Relaxed structures from a DFT study of P on C's site next to interstitial N in SiC (P63mc)

They can include metastable forms and reference structures, such as a clean host or a free molecule. Learned potentials proposed many of the starting structures, and made any amorphous part.

A periodic cell (C79NPSi80, charge +2), relaxed in HSE06:
161
Lattice="-6.1457 10.6446 0 7.6821 -2.6612 -10.0564 -12.2914 -5.3223 0" pbc="T T T"
Si 0.02 -5.311 -10.051
Si 1.504 -2.656 -10.053
Si -1.527 -2.621 -10.054
Si -3.082 -0.015 -10.054
Si 0.001 0.008 -10.053
Si 3.064 -0.002 -10.054
Si -1.547 2.615 -10.053
Si 1.536 2.654 -10.053
Si -3.009 -5.198 -10.03
Si -7.544 2.675 -10.032
N -9.976 2.904 -9.847
P -10.583 2.758 -8.301
C -6.171 -5.282 -8.181
C -3.027 -5.241 -8.153
C -7.69 -2.659 -8.179
C -4.615 -2.654 -8.177
C 1.521 -2.652 -8.164
C 4.558 -2.655 -8.201
C -1.523 -2.624 -8.164
C -9.202 -0.023 -8.181
C -6.142 0.004 -8.175
C -3.07 -0.005 -8.163
C 0.008 0.011 -8.161
C 3.069 0 -8.163
C -1.529 2.638 -8.162
C -4.571 2.661 -8.172
C 1.538 2.662 -8.162
C -6.136 5.33 -8.169
C -3.075 5.319 -8.18
C -0.021 5.27 -8.202
C -7.588 2.668 -8.15
Si -0.152 7.006 -7.595
Si -3.108 7.089 -7.55
Si -4.601 -5.932 -7.453
Si -6.166 -3.514 -7.547
Si -3.054 -3.485 -7.537
Si -0.005 -3.542 -7.541
Si -7.667 -0.909 -7.549
Si -4.612 -0.886 -7.55
Si -1.523 -0.865 -7.531
Si 1.529 -0.88 -7.53
Si 4.601 -0.88 -7.539
Si -6.077 1.773 -7.527
Si -3.061 1.765 -7.537
Si 0.009 1.77 -7.527
Si 3.072 1.775 -7.538
Si -4.604 4.433 -7.542
Si -1.558 4.404 -7.549
Si 1.541 4.429 -7.538
Si -7.657 4.451 -7.521
Si -8.973 1.657 -7.431
C -7.681 -6.207 -5.652
C -6.154 -3.548 -5.656
C -3.084 -3.541 -5.66
C -7.683 -0.89 -5.656
C -4.622 -0.894 -5.665
C -12.272 1.783 -5.711
C -4.606 4.435 -5.651
C -1.534 4.44 -5.664
C -6.147 7.095 -5.654
C -3.064 7.093 -5.667
C -9.218 -3.547 -5.647
C -10.75 -0.885 -5.649
C -1.532 -0.88 -5.618
C 1.53 -0.882 -5.614
C -9.174 1.76 -5.598
C -6.128 1.773 -5.641
C -3.069 1.774 -5.65
C 0.005 1.766 -5.609
C -7.68 4.437 -5.637
C -10.751 4.468 -5.617
Si -1.551 -2.675 -5.056
Si -3.098 -0.004 -5.054
Si -9.212 -5.314 -5.022
Si -6.156 -5.309 -5.009
Si -10.743 -2.659 -5.019
Si -7.683 -2.66 -5.025
Si -4.62 -2.661 -5.034
Si -9.208 -0.016 -5.003
Si -6.148 -0.003 -5.03
Si -0.002 -0.003 -5.001
Si -10.736 2.667 -5.05
Si -7.649 2.668 -4.996
Si -4.6 2.664 -5.023
Si -1.541 2.674 -5.044
Si -9.204 5.337 -5.011
Si -6.139 5.322 -5.026
Si -3.072 5.321 -5.035
Si 0.007 5.32 -5.043
Si -4.599 7.968 -5.049
Si -1.533 7.988 -5.045
C -4.626 -2.672 -3.15
C -12.294 0.003 -3.156
C -3.127 -0.018 -3.185
C -13.824 2.658 -3.158
C -10.759 2.654 -3.164
C -1.544 2.692 -3.167
C -7.729 7.938 -3.193
C -4.581 7.954 -3.174
C -9.209 -5.318 -3.133
C -10.746 -2.654 -3.129
C -7.683 -2.662 -3.139
C -9.221 0 -3.133
C -6.165 -0.006 -3.148
C -7.675 2.664 -3.126
C -4.611 2.661 -3.139
C -12.291 5.318 -3.138
C -9.227 5.307 -3.141
C -6.144 5.318 -3.141
C -3.071 5.321 -3.15
C -0.027 -0.025 -2.901
Si -1.69 0.957 -2.59
Si -6.163 8.678 -2.603
Si -10.677 -4.391 -2.464
Si -7.657 -4.43 -2.504
Si -12.287 -1.768 -2.515
Si -9.201 -1.757 -2.501
Si -6.151 -1.774 -2.511
Si -3.098 -1.792 -2.538
Si -13.829 0.886 -2.52
Si -10.759 0.886 -2.518
Si -7.687 0.891 -2.507
Si -4.649 0.887 -2.521
Si -15.355 3.549 -2.519
Si -12.288 3.543 -2.518
Si -9.224 3.534 -2.514
Si -6.143 3.548 -2.501
Si -3.086 3.56 -2.512
Si -10.753 6.201 -2.511
Si -7.697 6.169 -2.516
Si -4.602 6.187 -2.511
Si -0.382 -0.258 -0.856
C -6.254 8.618 -0.751
C -1.738 0.91 -0.721
C -12.288 -1.784 -0.624
C -6.143 -1.765 -0.621
C -9.171 -1.717 -0.618
C -13.836 0.89 -0.63
C -10.766 0.879 -0.626
C -7.688 0.908 -0.62
C -4.669 0.89 -0.632
C -12.292 3.542 -0.626
C -9.234 3.519 -0.623
C -3.075 3.547 -0.622
C -15.377 3.573 -0.629
C -6.142 3.551 -0.614
C -7.713 6.131 -0.629
C -13.745 6.224 -0.621
C -10.732 6.198 -0.623
C -4.608 6.21 -0.621
C -9.242 8.852 -0.642
C -10.517 -4.282 -0.53
Si -12.304 0.005 -0.005
Si -3.18 -0.018 -0.024
Si -13.833 2.662 -0.005
Si -1.541 2.661 -0.011
Si -12.248 5.315 -0.001
Si -3.078 5.322 -0.005
Si -7.762 7.873 -0.027
Si -10.772 7.968 -0.008
Si -4.62 7.992 -0.015

A periodic cell (C79NPSi80), relaxed in HSE06:
161
Lattice="-6.1457 10.6446 0 7.6821 -2.6612 -10.0564 -12.2914 -5.3223 0" pbc="T T T"
Si -7.675 -2.677 -10.051
Si -1.52 -2.62 -10.055
Si -6.131 -0.025 -10.052
Si -3.076 -0.009 -10.054
Si -1.553 2.621 -10.055
Si -4.57 2.654 -10.053
Si -6.159 -5.307 -10.043
Si -3.07 -5.08 -9.975
Si -9.194 -0.079 -9.99
Si -7.485 2.545 -9.976
Si -0.061 5.202 -9.989
C -10.782 2.626 -8.252
C -6.144 -5.313 -8.17
C -7.671 -2.662 -8.165
C -4.609 -2.655 -8.168
C -1.537 -2.657 -8.169
C 1.53 -2.663 -8.177
C 4.597 -2.666 -8.178
C -6.138 -0.003 -8.163
C -3.074 -0.003 -8.167
C -0.001 0.007 -8.17
C 3.073 0 -8.178
C -4.604 2.656 -8.165
C -1.551 2.656 -8.174
C 1.542 2.667 -8.183
C -6.147 5.322 -8.174
C -3.082 5.32 -8.169
C -3.073 -5.293 -8.135
C -9.19 -0.018 -8.134
C -7.658 2.648 -8.135
C -0.038 5.293 -8.131
Si -4.623 -6.245 -7.585
Si 1.537 -0.89 -7.553
Si 4.613 -0.892 -7.56
Si -9.243 1.772 -7.571
Si -0.002 1.794 -7.562
Si 3.077 1.777 -7.554
Si 1.533 4.444 -7.55
Si -0.007 7.09 -7.557
Si -6.141 -3.549 -7.533
Si -3.077 -3.525 -7.51
Si -0.002 -3.547 -7.542
Si -7.666 -0.895 -7.516
Si -4.605 -0.888 -7.53
Si -1.537 -0.887 -7.539
Si -6.126 1.761 -7.508
Si -3.07 1.767 -7.53
Si -7.676 4.44 -7.539
Si -4.611 4.432 -7.538
Si -1.56 4.424 -7.519
Si -3.081 7.097 -7.541
C -7.674 -6.21 -5.677
C -9.218 -3.536 -5.664
C 1.533 -0.887 -5.666
C -10.753 -0.841 -5.677
C -12.304 1.783 -5.661
C -9.221 1.79 -5.67
C 0.003 1.827 -5.69
C -10.759 4.426 -5.681
C -7.682 4.437 -5.653
C -6.148 7.089 -5.652
C -6.142 -3.545 -5.643
C -3.078 -3.546 -5.637
C -7.673 -0.885 -5.633
C -4.605 -0.887 -5.644
C -1.536 -0.899 -5.649
C -6.138 1.771 -5.63
C -3.068 1.772 -5.642
C -4.612 4.433 -5.647
C -1.552 4.445 -5.641
C -3.086 7.104 -5.65
Si -10.748 -2.598 -5.09
Si -0.008 0.046 -5.104
Si 3.088 -0.005 -5.079
Si -6.14 -5.326 -5.046
Si -7.678 -2.658 -5.025
Si -4.607 -2.658 -5.014
Si -1.533 -2.68 -5.018
Si -9.212 0.025 -5.041
Si -6.136 -0.003 -5.014
Si -3.065 -0.002 -5.021
Si -10.763 2.662 -5.044
Si -7.684 2.664 -5.034
Si -4.601 2.66 -5.016
Si -1.541 2.68 -5.013
Si -9.23 5.311 -5.042
Si -6.146 5.317 -5.024
Si -3.081 5.331 -5.025
Si -0.009 5.34 -5.04
Si -4.625 7.987 -5.025
Si -1.544 7.99 -5.038
C 0.013 0.401 -3.314
C -9.189 -5.321 -3.202
C -10.706 -2.495 -3.22
C -12.297 0.031 -3.153
C -9.199 0.05 -3.153
C -10.77 2.658 -3.154
C -12.287 5.32 -3.156
C -9.25 5.274 -3.157
C -7.675 -2.653 -3.135
C -4.599 -2.662 -3.132
C -6.137 0 -3.135
C -3.059 -0.008 -3.149
C -13.846 2.679 -3.147
C -7.681 2.667 -3.148
C -4.605 2.659 -3.135
C -1.576 2.741 -3.136
C -6.146 5.301 -3.137
C -3.078 5.337 -3.145
C -7.725 7.856 -3.15
C -4.617 7.949 -3.134
Si -10.667 -4.263 -2.819
Si -7.665 -4.436 -2.529
Si -6.131 -1.774 -2.51
Si -3.039 -1.786 -2.504
Si -12.303 -1.736 -2.533
Si -9.185 -1.703 -2.531
Si -13.835 0.903 -2.521
Si -10.757 0.898 -2.522
Si -7.667 0.906 -2.516
Si -4.595 0.88 -2.515
Si -1.558 0.948 -2.52
Si -12.299 3.549 -2.521
Si -9.235 3.522 -2.519
Si -6.142 3.535 -2.513
Si -15.39 3.554 -2.513
Si -3.084 3.58 -2.508
Si -7.725 6.12 -2.517
Si -10.753 6.202 -2.52
Si -4.597 6.179 -2.508
N -0.276 -0.517 -2.254
Si -6.199 8.504 -2.341
P -10.745 -4.417 -0.667
C -6.142 -1.778 -0.621
C -12.312 -1.726 -0.628
C -9.186 -1.718 -0.631
C -13.831 0.887 -0.627
C -10.757 0.888 -0.625
C -7.674 0.903 -0.625
C -4.631 0.881 -0.627
C -1.633 0.95 -0.623
C -15.355 3.501 -0.614
C -12.289 3.544 -0.624
C -9.231 3.521 -0.626
C -6.144 3.537 -0.624
C -3.078 3.554 -0.618
C -7.714 6.129 -0.624
C -13.774 6.203 -0.628
C -10.739 6.203 -0.627
C -4.591 6.168 -0.619
C -9.204 8.856 -0.611
C -6.178 8.577 -0.472
Si -0.227 -0.216 -0.233
Si -7.673 -2.658 0
Si -12.304 0.029 0
Si -6.153 -0.001 -0.004
Si -3.106 0.004 -0.004
Si -7.68 2.665 0
Si -4.609 2.655 -0.006
Si -6.144 5.303 -0.006
Si -10.752 7.979 0

A periodic cell (C79NPSi80, charge +2), relaxed in DD-r2SCAN (15.1% exact exchange):
161
Lattice="-6.1389 10.6329 0 7.6736 -2.6582 -10.0476 -12.2778 -5.3164 0" pbc="T T T"
Si 0.02 -5.304 -10.043
Si -3.004 -5.193 -10.021
Si 1.501 -2.652 -10.045
Si -1.525 -2.618 -10.046
Si -3.079 -0.014 -10.046
Si 0 0.008 -10.045
Si 3.059 -0.001 -10.046
Si -1.545 2.615 -10.045
Si -7.535 2.67 -10.022
Si 1.533 2.652 -10.045
N -9.997 2.941 -9.837
P -10.572 2.756 -8.292
C -6.163 -5.278 -8.175
C -7.681 -2.657 -8.172
C -4.609 -2.652 -8.171
C 4.552 -2.653 -8.195
C -1.522 -2.622 -8.158
C 1.518 -2.649 -8.158
C -9.191 -0.024 -8.174
C -6.135 0.003 -8.168
C -3.067 -0.004 -8.157
C 0.007 0.012 -8.155
C 3.065 0 -8.157
C -1.529 2.637 -8.157
C -4.567 2.658 -8.165
C 1.536 2.66 -8.156
C -6.13 5.324 -8.162
C -3.073 5.313 -8.173
C -0.022 5.267 -8.195
C -3.024 -5.236 -8.146
C -7.58 2.664 -8.143
Si -0.151 7 -7.588
Si -6.159 -3.511 -7.542
Si -3.05 -3.482 -7.53
Si -0.005 -3.537 -7.535
Si -7.658 -0.909 -7.542
Si -4.607 -0.886 -7.544
Si -1.522 -0.864 -7.527
Si 1.527 -0.878 -7.525
Si 4.595 -0.879 -7.533
Si -6.071 1.77 -7.521
Si -3.058 1.764 -7.532
Si 0.008 1.769 -7.523
Si 3.068 1.773 -7.532
Si -7.649 4.446 -7.515
Si -4.6 4.428 -7.535
Si -1.557 4.4 -7.543
Si 1.538 4.424 -7.532
Si -3.105 7.082 -7.544
Si -4.595 -5.929 -7.444
Si -8.966 1.655 -7.427
C -6.147 -3.543 -5.652
C -3.08 -3.536 -5.654
C -7.675 -0.889 -5.651
C -4.617 -0.892 -5.661
C -12.26 1.781 -5.705
C -1.533 4.435 -5.66
C -3.063 7.086 -5.662
C -7.673 -6.199 -5.647
C -9.208 -3.543 -5.643
C -10.739 -0.884 -5.645
C -1.531 -0.879 -5.615
C 1.528 -0.881 -5.61
C -9.166 1.758 -5.596
C -6.122 1.771 -5.636
C -3.067 1.772 -5.646
C 0.004 1.765 -5.606
C -7.672 4.432 -5.633
C -4.602 4.43 -5.647
C -10.74 4.466 -5.611
C -6.141 7.088 -5.649
Si -3.096 -0.003 -5.05
Si -9.203 -5.307 -5.018
Si -6.15 -5.302 -5.005
Si -10.732 -2.655 -5.016
Si -7.675 -2.656 -5.021
Si -4.615 -2.657 -5.03
Si -1.549 -2.671 -5.05
Si -9.199 -0.015 -4.999
Si -6.142 -0.003 -5.026
Si -0.003 -0.002 -5.003
Si -10.726 2.665 -5.045
Si -7.642 2.665 -4.993
Si -4.596 2.661 -5.019
Si -1.54 2.671 -5.04
Si -9.194 5.332 -5.006
Si -6.133 5.316 -5.022
Si -3.069 5.316 -5.031
Si 0.006 5.314 -5.039
Si -4.596 7.96 -5.044
Si -1.533 7.981 -5.04
C -12.281 0.002 -3.154
C -3.125 -0.018 -3.184
C -13.81 2.655 -3.155
C -10.748 2.652 -3.161
C -1.544 2.689 -3.165
C -7.719 7.931 -3.189
C -4.578 7.946 -3.171
C -9.199 -5.312 -3.131
C -10.734 -2.651 -3.128
C -7.675 -2.658 -3.137
C -4.621 -2.669 -3.148
C -9.211 0.001 -3.132
C -6.159 -0.005 -3.146
C -7.667 2.661 -3.124
C -4.606 2.659 -3.137
C -12.278 5.313 -3.136
C -9.217 5.303 -3.138
C -6.138 5.313 -3.139
C -3.068 5.315 -3.148
C -0.027 -0.022 -2.896
Si -1.693 0.958 -2.588
Si -6.157 8.672 -2.597
Si -10.664 -4.385 -2.465
Si -7.649 -4.424 -2.502
Si -12.275 -1.767 -2.514
Si -9.191 -1.754 -2.5
Si -6.145 -1.771 -2.51
Si -3.096 -1.79 -2.537
Si -13.815 0.886 -2.519
Si -10.748 0.885 -2.516
Si -7.679 0.89 -2.506
Si -4.646 0.886 -2.52
Si -15.34 3.546 -2.517
Si -12.276 3.539 -2.516
Si -9.214 3.532 -2.512
Si -6.137 3.545 -2.5
Si -3.084 3.557 -2.51
Si -10.742 6.194 -2.51
Si -7.689 6.163 -2.514
Si -4.598 6.181 -2.51
Si -0.384 -0.248 -0.863
C -1.746 0.909 -0.726
C -6.245 8.62 -0.748
C -12.274 -1.786 -0.624
C -6.137 -1.763 -0.621
C -9.161 -1.713 -0.619
C -13.821 0.887 -0.63
C -10.755 0.879 -0.626
C -7.68 0.907 -0.62
C -4.667 0.889 -0.632
C -12.279 3.539 -0.626
C -9.223 3.518 -0.623
C -6.136 3.548 -0.615
C -3.072 3.543 -0.622
C -15.361 3.568 -0.628
C -7.704 6.129 -0.629
C -13.732 6.218 -0.621
C -10.722 6.192 -0.623
C -4.603 6.203 -0.622
C -9.234 8.843 -0.642
C -10.499 -4.277 -0.531
Si -12.29 0.004 -0.005
Si -3.18 -0.018 -0.026
Si -13.817 2.658 -0.005
Si -1.54 2.655 -0.012
Si -12.236 5.31 -0.001
Si -3.075 5.316 -0.005
Si -7.751 7.869 -0.027
Si -10.761 7.96 -0.008
Si -4.615 7.98 -0.014

A periodic cell (C79NPSi80), relaxed in DD-r2SCAN (15.1% exact exchange):
161
Lattice="-6.1389 10.6329 0 7.6736 -2.6582 -10.0476 -12.2778 -5.3164 0" pbc="T T T"
Si -6.154 -5.302 -10.03
Si 0.009 -5.313 -10.045
Si -3.068 -5.08 -9.967
Si -7.668 -2.673 -10.041
Si -4.617 -2.63 -10.045
Si -1.519 -2.619 -10.045
Si -9.188 -0.075 -9.981
Si -6.124 -0.025 -10.041
Si -3.072 -0.009 -10.043
Si -7.48 2.543 -9.966
Si -1.551 2.62 -10.045
Si -4.565 2.651 -10.042
Si -0.059 5.201 -9.98
Si -3.067 5.311 -10.044
C -6.137 -5.306 -8.159
C -7.663 -2.658 -8.157
C -4.604 -2.652 -8.159
C -1.536 -2.654 -8.161
C 1.528 -2.661 -8.17
C 4.59 -2.665 -8.166
C -6.131 -0.004 -8.154
C -3.07 -0.003 -8.158
C -0.001 0.007 -8.164
C 3.071 0 -8.171
C -10.77 2.624 -8.23
C -4.599 2.653 -8.155
C -1.549 2.653 -8.167
C 1.541 2.665 -8.176
C -6.14 5.315 -8.165
C -3.079 5.313 -8.159
C -3.069 -5.289 -8.128
C -9.182 -0.017 -8.127
C -7.65 2.646 -8.127
C -0.037 5.287 -8.123
Si -4.618 -6.233 -7.571
Si -9.23 1.769 -7.558
Si -0.001 1.794 -7.557
Si -6.134 -3.544 -7.524
Si -3.073 -3.522 -7.502
Si -0.002 -3.543 -7.533
Si -7.659 -0.894 -7.509
Si -4.6 -0.887 -7.521
Si -1.535 -0.886 -7.531
Si 1.537 -0.889 -7.549
Si 4.607 -0.891 -7.55
Si -6.119 1.759 -7.499
Si -3.066 1.765 -7.521
Si 3.074 1.775 -7.547
Si -7.667 4.435 -7.53
Si -4.606 4.427 -7.529
Si -1.558 4.418 -7.509
Si 1.531 4.439 -7.541
Si -3.079 7.088 -7.531
Si -0.011 7.08 -7.543
C -7.665 -6.204 -5.669
C -9.207 -3.532 -5.659
C 1.535 -0.886 -5.667
C -10.74 -0.84 -5.67
C -12.291 1.78 -5.651
C -9.21 1.788 -5.661
C 0.005 1.828 -5.691
C -10.746 4.421 -5.671
C -6.135 -3.541 -5.637
C -3.074 -3.542 -5.63
C -7.665 -0.883 -5.628
C -4.6 -0.887 -5.637
C -1.534 -0.897 -5.644
C -6.131 1.769 -5.624
C -3.063 1.77 -5.635
C -7.673 4.432 -5.646
C -4.607 4.427 -5.64
C -1.55 4.438 -5.633
C -6.141 7.082 -5.645
C -3.084 7.096 -5.64
Si -10.735 -2.595 -5.084
Si -0.004 0.048 -5.112
Si 3.085 -0.006 -5.074
Si -6.133 -5.32 -5.039
Si -7.669 -2.655 -5.019
Si -4.602 -2.655 -5.008
Si -1.531 -2.676 -5.011
Si -9.201 0.024 -5.033
Si -6.129 -0.003 -5.008
Si -3.061 -0.002 -5.013
Si -10.751 2.659 -5.035
Si -7.674 2.661 -5.026
Si -4.595 2.657 -5.009
Si -1.537 2.674 -5.004
Si -9.219 5.305 -5.034
Si -6.139 5.311 -5.017
Si -3.077 5.324 -5.017
Si -0.01 5.333 -5.031
Si -4.622 7.982 -5.019
Si -1.544 7.981 -5.03
C 0.028 0.405 -3.337
C -9.174 -5.314 -3.198
C -10.692 -2.496 -3.216
C -12.272 5.314 -3.151
C -9.239 5.268 -3.151
C -7.666 -2.65 -3.131
C -4.596 -2.661 -3.129
C -12.283 0.028 -3.147
C -9.189 0.049 -3.147
C -6.131 0 -3.131
C -3.057 -0.01 -3.145
C -13.831 2.675 -3.142
C -10.758 2.654 -3.149
C -7.672 2.664 -3.143
C -4.6 2.656 -3.13
C -1.571 2.726 -3.126
C -6.139 5.296 -3.133
C -3.076 5.331 -3.139
C -7.718 7.847 -3.143
C -4.618 7.951 -3.126
Si -10.652 -4.262 -2.819
Si -7.654 -4.431 -2.525
Si -6.125 -1.772 -2.506
Si -3.041 -1.786 -2.501
Si -12.29 -1.738 -2.528
Si -9.175 -1.703 -2.528
Si -13.82 0.901 -2.517
Si -10.746 0.896 -2.517
Si -7.658 0.905 -2.512
Si -4.589 0.879 -2.512
Si -1.541 0.917 -2.508
Si -12.285 3.545 -2.516
Si -9.225 3.519 -2.515
Si -6.134 3.531 -2.509
Si -15.372 3.552 -2.509
Si -3.077 3.571 -2.504
Si -7.716 6.114 -2.513
Si -10.741 6.194 -2.515
Si -4.594 6.176 -2.504
N -0.313 -0.503 -2.275
Si -6.2 8.512 -2.339
P -10.738 -4.418 -0.67
C -6.136 -1.776 -0.619
C -12.299 -1.725 -0.624
C -9.178 -1.719 -0.628
C -13.815 0.886 -0.624
C -10.745 0.887 -0.623
C -7.666 0.901 -0.623
C -4.626 0.88 -0.625
C -1.632 0.945 -0.608
C -15.337 3.498 -0.611
C -12.276 3.539 -0.621
C -9.22 3.518 -0.624
C -6.137 3.533 -0.622
C -3.075 3.55 -0.616
C -7.704 6.125 -0.621
C -13.76 6.196 -0.625
C -10.728 6.196 -0.625
C -4.588 6.165 -0.617
C -9.196 8.846 -0.608
C -6.173 8.583 -0.472
Si -0.227 -0.205 -0.189
Si -6.146 -0.001 -0.003
Si -3.105 0.004 0.001
Si -7.672 2.661 0.001
Si -4.604 2.653 -0.005
Si -6.137 5.298 -0.005

A periodic cell (C79NPSi80, charge +2), relaxed in r2SCAN:
161
Lattice="-6.1558 10.6621 0 7.6947 -2.6655 -10.0771 -12.3115 -5.3311 0" pbc="T T T"
Si 0.02 -5.318 -10.072
Si 1.507 -2.659 -10.075
Si -1.53 -2.625 -10.075
Si -3.087 -0.014 -10.075
Si 0 0.008 -10.075
Si 3.068 -0.001 -10.076
Si -1.55 2.621 -10.075
Si -7.557 2.679 -10.052
Si 1.537 2.659 -10.074
Si -3.014 -5.205 -10.05
N -10 2.913 -9.867
P -10.604 2.763 -8.316
C -6.181 -5.29 -8.198
C -3.033 -5.249 -8.17
C -7.703 -2.663 -8.196
C -4.622 -2.657 -8.195
C 1.522 -2.656 -8.182
C 4.564 -2.66 -8.218
C -1.527 -2.629 -8.182
C -9.218 -0.023 -8.198
C -6.152 0.004 -8.192
C -3.076 -0.004 -8.181
C 0.007 0.012 -8.18
C 3.073 0 -8.182
C -1.533 2.644 -8.181
C -7.601 2.672 -8.167
C -4.58 2.666 -8.19
C 1.54 2.667 -8.18
C -6.147 5.339 -8.186
C -3.081 5.328 -8.197
C -0.023 5.281 -8.22
Si -6.177 -3.519 -7.563
Si -3.06 -3.491 -7.552
Si -0.005 -3.547 -7.557
Si -7.68 -0.91 -7.564
Si -4.62 -0.887 -7.565
Si 4.607 -0.881 -7.555
Si -3.067 1.769 -7.554
Si 3.076 1.779 -7.555
Si -4.613 4.44 -7.557
Si -1.562 4.412 -7.564
Si 1.542 4.437 -7.554
Si -0.152 7.019 -7.609
Si -3.114 7.102 -7.566
Si -4.609 -5.945 -7.469
Si -1.527 -0.866 -7.55
Si 1.531 -0.881 -7.548
Si -6.089 1.776 -7.543
Si 0.008 1.774 -7.545
Si -7.67 4.459 -7.537
Si -8.992 1.662 -7.449
C -7.695 -6.216 -5.664
C -9.234 -3.552 -5.659
C -6.165 -3.552 -5.668
C -3.089 -3.545 -5.671
C -10.768 -0.886 -5.661
C -7.696 -0.891 -5.668
C -4.629 -0.894 -5.677
C -12.295 1.786 -5.721
C -6.139 1.776 -5.653
C -3.075 1.777 -5.663
C -4.615 4.443 -5.664
C -1.538 4.447 -5.676
C -6.158 7.107 -5.666
C -3.071 7.106 -5.678
C -1.536 -0.881 -5.633
C 1.532 -0.883 -5.628
C -9.191 1.763 -5.612
C 0.004 1.77 -5.624
C -7.693 4.445 -5.65
C -10.77 4.477 -5.63
Si -1.554 -2.679 -5.065
Si -3.104 -0.003 -5.064
Si -10.755 2.672 -5.06
Si -1.545 2.678 -5.054
Si 0.006 5.328 -5.053
Si -4.609 7.982 -5.059
Si -1.538 8.003 -5.054
Si -9.229 -5.321 -5.033
Si -6.167 -5.317 -5.02
Si -10.762 -2.663 -5.03
Si -7.696 -2.663 -5.036
Si -4.628 -2.664 -5.044
Si -9.224 -0.015 -5.014
Si -6.159 -0.002 -5.04
Si -0.003 -0.003 -5.02
Si -7.663 2.673 -5.007
Si -4.609 2.669 -5.033
Si -9.22 5.347 -5.021
Si -6.15 5.331 -5.036
Si -3.078 5.33 -5.045
C -4.634 -2.676 -3.158
C -12.315 0.003 -3.163
C -6.176 -0.005 -3.155
C -3.132 -0.017 -3.192
C -13.848 2.663 -3.165
C -10.777 2.659 -3.171
C -1.548 2.696 -3.174
C -3.077 5.33 -3.157
C -7.741 7.953 -3.2
C -4.591 7.968 -3.181
C -9.224 -5.326 -3.141
C -10.764 -2.657 -3.138
C -7.697 -2.665 -3.146
C -9.237 0.001 -3.141
C -7.689 2.669 -3.134
C -4.619 2.666 -3.146
C -12.312 5.328 -3.146
C -9.242 5.317 -3.148
C -6.155 5.327 -3.148
C -0.026 -0.023 -2.906
Si -1.693 0.959 -2.593
Si -6.174 8.695 -2.605
Si -10.695 -4.396 -2.472
Si -7.67 -4.436 -2.51
Si -12.309 -1.771 -2.521
Si -9.217 -1.759 -2.507
Si -6.162 -1.776 -2.517
Si -3.105 -1.794 -2.544
Si -13.853 0.888 -2.526
Si -10.777 0.888 -2.524
Si -7.7 0.893 -2.513
Si -4.657 0.889 -2.527
Si -12.31 3.549 -2.524
Si -9.24 3.541 -2.52
Si -15.382 3.556 -2.524
Si -6.154 3.555 -2.507
Si -3.092 3.567 -2.517
Si -10.772 6.212 -2.517
Si -7.711 6.18 -2.522
Si -4.61 6.198 -2.517
Si -0.383 -0.255 -0.861
C -6.265 8.636 -0.752
C -1.743 0.912 -0.724
C -12.309 -1.788 -0.625
C -6.154 -1.768 -0.623
C -9.187 -1.719 -0.621
C -13.859 0.891 -0.632
C -10.784 0.882 -0.628
C -7.701 0.91 -0.622
C -4.677 0.892 -0.634
C -12.313 3.549 -0.628
C -9.249 3.527 -0.625
C -15.403 3.58 -0.63
C -6.153 3.558 -0.617
C -3.08 3.554 -0.624
C -7.726 6.144 -0.631
C -13.769 6.235 -0.623
C -10.751 6.209 -0.625
C -4.616 6.22 -0.624
C -9.259 8.867 -0.644
C -10.529 -4.285 -0.533
Si -12.324 0.006 -0.004
Si -3.186 -0.018 -0.024
Si -13.856 2.667 -0.005
Si -1.544 2.665 -0.011
Si -12.27 5.325 -0.001
Si -3.083 5.332 -0.005
Si -7.774 7.889 -0.027
Si -10.791 7.982 -0.008
Si -4.628 8.004 -0.014
